Relaxed crystal structures

KBeP (P-6m2), relaxed in r2SCAN:
{"group": "P-6m2", "cell": {"a": 3.736, "c": 5.15}, "sites": [["K", "1a", 0, 0, 0], ["Be", "1d", "1/3", "2/3", 0.5], ["P", "1f", "2/3", "1/3", 0.5]]}

LiMgP (F-43m), relaxed in r2SCAN:
{"group": "F-43m", "cell": {"a": 5.983}, "sites": [["P", "4a", 0, 0, 0], ["Mg", "4c", 0.25, 0.25, 0.25], ["Li", "4d", 0.75, 0.75, 0.75]]}

KBeP (P213), relaxed in r2SCAN:
{"group": "P2_13", "cell": {"a": 6.219}, "sites": [["K", "4a", 0.1234, 0.1234, 0.1234], ["Be", "4a", 0.3914, 0.3914, 0.3914], ["P", "4a", 0.8386, 0.8386, 0.8386]]}

NaMgP (F-43m), relaxed in r2SCAN:
{"group": "F-43m", "cell": {"a": 6.316}, "sites": [["P", "4a", 0, 0, 0], ["Mg", "4c", 0.25, 0.25, 0.25], ["Na", "4d", 0.75, 0.75, 0.75]]}

NaCaP (F-43m), relaxed in r2SCAN:
{"group": "F-43m", "cell": {"a": 6.75}, "sites": [["P", "4a", 0, 0, 0], ["Ca", "4c", 0.25, 0.25, 0.25], ["Na", "4d", 0.75, 0.75, 0.75]]}

NaCaP (P-62m), relaxed in r2SCAN:
{"group": "P-62m", "cell": {"a": 7.382, "c": 4.3}, "sites": [["Ca", "3f", 0.5865, 0, 0], ["Na", "3g", 0.244, 0, 0.5], ["P", "1a", 0, 0, 0], ["P", "2d", "1/3", "2/3", 0.5]]}

NaSrP (P-62m), relaxed in r2SCAN:
{"group": "P-62m", "cell": {"a": 7.654, "c": 4.484}, "sites": [["Sr", "3f", 0.5852, 0, 0], ["Na", "3g", 0.2413, 0, 0.5], ["P", "1a", 0, 0, 0], ["P", "2d", "1/3", "2/3", 0.5]]}

KCaP (F-43m), relaxed in r2SCAN:
{"group": "F-43m", "cell": {"a": 7.169}, "sites": [["P", "4a", 0, 0, 0], ["Ca", "4c", 0.25, 0.25, 0.25], ["K", "4d", 0.75, 0.75, 0.75]]}

NaCaP (Pnma), relaxed in r2SCAN:
{"group": "Pnma", "cell": {"a": 7.304, "b": 4.295, "c": 8.684}, "sites": [["Ca", "4c", 0.0404, 0.25, 0.6747], ["Na", "4c", 0.1347, 0.25, 0.0589], ["P", "4c", 0.2377, 0.25, 0.3743]]}

NaCaP (P4/nmm), relaxed in r2SCAN:
{"group": "P4/nmm", "origin": 2, "cell": {"a": 4.236, "c": 7.631}, "sites": [["Na", "2a", 0.75, 0.25, 0], ["P", "2c", 0.25, 0.25, 0.2643], ["Ca", "2c", 0.25, 0.25, 0.6422]]}
